Relaxed surfaces of AgSi2As3 (Cc)

Miller indices refer to the conventional cell with roughly a = 6.8 Å, b = 11.8 Å, c = 6.8 Å, beta = 109.5°. A slab's termination, or an adsorbate's site, needn't be the most stable one. Unless it was free, the lattice is the bulk crystal's, which may come from another functional.

A (101) slab (12 Ag, 36 As and 24 Si atoms), relaxed in r2SCAN+rVV10 with the first 24 atoms held:
72
Lattice="10.9861 0 0 0 12.0095 0 0 0 24.5396" pbc="T T F"
As 1.389 1.218 11.235
Si 5.531 2.917 11.209
Si 0.038 3.088 11.209
As 6.882 4.787 11.235
As 1.406 8.897 11.2
As 6.899 9.117 11.2
As 6.801 0.914 11.338
As 1.308 5.091 11.338
Ag 5.568 6.946 11.331
Si 10.89 7.034 11.339
Si 5.397 10.981 11.339
Ag 0.075 11.069 11.331
As 9.621 2.893 13.2
As 4.128 3.112 13.2
As 9.604 7.223 13.235
Si 2.761 8.921 13.209
Si 8.254 9.093 13.209
As 4.111 10.791 13.235
Ag 2.797 0.941 13.331
Si 8.119 1.029 13.339
Si 2.626 4.976 13.339
Ag 8.291 5.064 13.331
As 4.03 6.919 13.338
As 9.523 11.095 13.338
As 6.83 1.294 6.4
As 1.337 4.711 6.4
As 7.038 8.755 7.299
As 1.545 9.259 7.299
As 1.477 0.991 7.388
As 6.97 5.013 7.388
Ag 0.528 6.858 7.525
Ag 6.021 11.156 7.525
Si 6.038 2.805 7.813
Si 0.545 3.2 7.813
Si 5.844 6.977 8.165
Si 0.351 11.038 8.165
Ag 7.768 1.161 8.879
Ag 2.274 4.843 8.879
As 3.847 6.922 9.199
Si 2.777 9.029 9.241
Si 8.27 8.985 9.241
As 9.34 11.093 9.199
As 4.168 2.922 9.293
As 9.661 3.083 9.293
As 9.64 7.007 9.325
As 4.147 11.007 9.325
Si 2.776 0.98 9.382
Si 8.269 5.025 9.382
As 6.887 8.946 15.147
As 1.394 9.068 15.147
As 6.735 1.081 15.24
Si 5.414 3.023 15.226
Si 10.907 2.982 15.226
As 1.242 4.924 15.24
As 1.191 0.962 15.316
As 6.684 5.043 15.316
Si 5.38 7.042 15.365
Si 10.873 10.972 15.365
Ag 10.61 6.96 15.559
Ag 5.117 11.054 15.559
Si 8.807 8.605 16.518
Si 3.314 9.409 16.518
Si 3.066 0.987 16.679
Si 8.559 5.017 16.679
Ag 8.686 0.784 16.871
Ag 3.193 5.221 16.871
As 4.259 2.883 17.243
As 9.752 3.122 17.243
As 4.333 7.473 17.381
As 9.826 10.541 17.381
As 9.349 6.826 17.874
As 3.856 11.188 17.874

A (010) slab (4 Ag, 12 As and 8 Si atoms), relaxed in r2SCAN+rVV10 with the first 8 atoms held:
24
Lattice="6.7559 0 0 2.0972 6.5051 0 0 0 24.5812" pbc="T T F"
As 4.472 0.856 11.072
Ag 0.093 0.001 11.35
Si 4.386 3.146 11.262
As 2.139 3.977 11.376
Ag 3.471 0.001 13.231
As 5.517 3.977 13.205
Si 7.764 3.146 13.319
As 1.094 0.856 13.509
As 4.406 0.557 7.054
As 1.907 4.056 7.322
Ag 4.153 2.968 7.725
Si 8.471 6.263 7.914
Si 3.465 0.081 9.133
As 1.179 0.886 9.189
Si 7.814 3.317 9.345
As 5.549 4.161 9.436
As 2.171 4.161 15.145
Si 4.436 3.317 15.236
Si 0.087 0.081 15.449
As 4.557 0.886 15.392
Si 5.093 6.263 16.667
Ag 7.531 2.968 16.856
As 5.285 4.056 17.259
As 1.028 0.557 17.528

A (11-1) slab (6 Ag, 18 As and 12 Si atoms), relaxed in r2SCAN+rVV10 with the first 12 atoms held:
36
Lattice="6.9091 0 0 2.3553 7.6467 0 0 0 28.2113" pbc="T T F"
As 1.753 3.655 12.249
As 3.257 7.487 12.195
Ag 4.184 3.023 12.544
Si 5.509 6.812 12.663
As 4.383 0.787 13.733
As 5.359 4.781 13.932
Si 6.542 0.111 14.183
Si 7.571 3.981 14.255
As 1.971 5.679 15.428
As 0.603 1.915 15.519
Ag 3.061 1.311 15.824
Si 4.233 5.147 16.016
As 7.224 7.33 7.122
As 7.11 4.828 7.357
Ag 0.282 0.224 7.936
As 3.751 5.526 8.386
Si 2.039 4.088 8.657
As 2.073 1.725 8.973
Si 4.275 0.638 9.212
Si 5.719 4.616 9.25
As 5.488 2.462 10.398
Ag 2.343 5.599 10.658
As 6.653 6.357 10.653
Si 0.846 1.924 11.022
As 4.257 3.059 17.179
As 5.133 6.868 17.222
Si 6.516 2.445 17.626
Ag 7.586 6.27 17.595
As 7.831 3.965 18.713
As 6.493 0.448 18.872
Si 3.104 3.365 19.253
Si 4.056 7.073 19.292
Si 7.182 7.371 20.299
As 3.003 1.202 20.419
Ag 6.239 5.074 20.357
As 3.719 5.172 20.724

A (13-3) slab (12 Ag, 36 As and 24 Si atoms), relaxed in r2SCAN+rVV10 with the first 24 atoms held:
72
Lattice="11.8813 0 0 4.023 11.3189 0 0 0 24.4381" pbc="T T F"
Ag 6.291 2.153 11.125
As 12.313 3.389 11.138
Si 2.308 2.049 11.199
As 8.395 3.555 11.209
Ag 6.262 7.898 11.183
As 12.26 9.101 11.196
Si 10.359 2.183 11.258
As 4.197 3.597 11.304
Si 10.173 7.83 11.284
Si 14.323 7.882 11.286
As 8.339 9.338 11.294
As 4.204 9.358 11.351
Ag 12.189 4.996 13.087
As 6.329 6.232 13.1
Ag 12.16 10.741 13.146
As 2.254 0.625 13.158
Si 8.206 4.892 13.162
Si 4.376 5.025 13.221
As 2.412 6.398 13.171
Si 4.19 10.673 13.246
Si 8.339 10.725 13.248
As 6.078 0.881 13.314
As 10.213 0.861 13.256
As 10.095 6.44 13.266
As 12.174 3.141 6.627
As 4.658 8.892 6.797
As 12.788 9.563 7.097
As 4.01 3.881 7.249
As 8.491 3.924 7.179
As 8.216 9.237 7.406
Ag 10.622 8.322 7.701
Ag 6.267 2.745 7.765
Si 10.293 2.665 7.893
Si 2.14 2.693 7.962
Si 14.629 8.437 7.959
Si 6.374 8.007 8.075
Ag 12.236 4.559 8.889
Ag 4.336 10.354 8.964
As 6.374 0.592 9.082
Si 12.251 10.508 9.162
As 2.385 0.679 9.283
Si 4.198 4.956 9.292
Si 8.491 4.964 9.262
As 6.333 6.086 9.336
As 2.394 6.532 9.345
Si 8.497 10.623 9.25
As 10.199 0.755 9.372
As 10.324 6.403 9.351
Si 14.118 7.895 15.077
As 12.194 9.172 15.124
Si 6.178 2.15 15.238
Si 10.22 2.199 15.229
As 12.266 3.399 15.198
As 8.207 3.511 15.155
As 4.255 3.626 15.161
Si 10.269 7.872 15.215
As 8.167 9.213 15.153
As 4.295 9.284 15.158
Ag 2.341 1.702 15.533
Ag 6.162 7.288 15.483
Si 12.178 5.417 16.216
Si 4.462 5.514 16.612
Si 4.313 11.151 16.639
Si 8.107 11.184 16.556
Ag 12.095 11.175 16.695
Ag 8.006 5.43 16.864
As 14.18 6.487 16.985
As 10.338 6.51 17.106
As 5.906 1.119 17.333
As 10.304 1.051 17.266
As 2.204 0.415 17.823
As 5.942 6.419 17.986

A (021) slab (6 Ag, 18 As and 12 Si atoms), relaxed in r2SCAN+rVV10 with the first 14 atoms held:
36
Lattice="6.8348 0 0 1.3444 8.7978 0 0 0 27.2574" pbc="T T F"
As 2.233 6.778 11.28
Ag 4.425 1.171 11.589
As 6.847 1.72 12.065
Ag 3.388 4.805 12.408
As 5.811 5.318 12.923
Si 2.31 8.532 12.95
As 3.269 0.181 13.635
Si 6.949 3.392 13.784
As 2.267 3.836 14.457
Si 5.912 7.146 14.474
As 1.231 7.849 14.871
Si 3.346 1.967 15.27
As 5.65 2.68 15.669
Ag 2.352 5.87 15.977
As 3.657 6.08 7.487
Ag 1.24 5.644 7.849
As 1.362 0.818 8.248
Ag 7.303 8.57 8.463
Si 4.228 4.349 8.922
As 6.574 4.32 9.321
Si 3.388 7.593 9.318
Si 1.025 2.382 10.002
As 5.571 7.927 10.087
As 3.217 3.081 10.466
Si 6.764 6.128 10.919
As 4.788 6.481 16.362
Ag 6.882 0.722 16.896
Si 5.605 4.487 17.258
As 2.531 1.249 17.4
As 1.063 4.589 17.906
Si 5.028 8.028 18.131
Si 1.606 6.735 18.485
As 7.127 8.539 19.047
Si 2.358 2.968 19.187
As 4.437 4.329 19.329
As 3.66 6.703 19.681
